Relaxed structures: Fm-3m YSe(100) on P-3m1 Ce2N2Se(01-11)

4 cells of YSe(100) on 2 of Ce2N2Se(01-11), with [011] along [2-1-10]; the film is strained by −3.5% and −4.6% in the plane and +0.6% along its normal. The learned potential PET-MAD placed the film on the substrate, for up to three pairs of terminations. DFT then relaxed up to 6 Å on each side of the interface, with the rest of the substrate held and the rest of the film rigid, and the same atoms of each slab alone.

The strained slab of Fm-3m YSe(100) alone (20 Se and 20 Y atoms), relaxed in r2SCAN+rVV10:
40
Lattice="3.9178 0 0 0 15.4936 0 0 0 25.6" pbc="T T F"
Se 1.695 2.025 6.471
Se 1.695 5.898 6.472
Se 1.695 9.771 6.471
Se 1.695 13.645 6.471
Y 3.654 0.088 7.158
Y 3.654 3.961 7.158
Y 3.654 7.835 7.158
Y 3.654 11.708 7.158
Y 1.695 2.025 9.444
Y 1.695 5.898 9.445
Y 1.695 9.771 9.444
Y 1.695 13.645 9.443
Se 3.654 0.088 9.999
Se 3.654 3.961 9.998
Se 3.654 7.835 9.998
Se 3.654 11.708 9.999
Y 3.654 0.091 12.812
Se 1.695 2.027 12.812
Y 3.654 3.964 12.812
Se 1.695 5.901 12.812
Y 3.654 7.838 12.812
Se 1.695 9.774 12.812
Y 3.654 11.711 12.812
Se 1.695 13.648 12.812
Se 3.652 0.084 15.599
Se 3.652 3.957 15.599
Se 3.652 7.831 15.599
Se 3.652 11.704 15.599
Y 1.694 2.019 15.838
Y 1.694 5.893 15.838
Y 1.694 9.766 15.838
Y 1.694 13.64 15.838
Y 3.652 0.087 18.35
Y 3.652 3.96 18.35
Y 3.652 7.834 18.35
Y 3.652 11.707 18.35
Se 1.693 2.024 18.864
Se 1.693 5.898 18.864
Se 1.693 9.771 18.864
Se 1.693 13.644 18.864
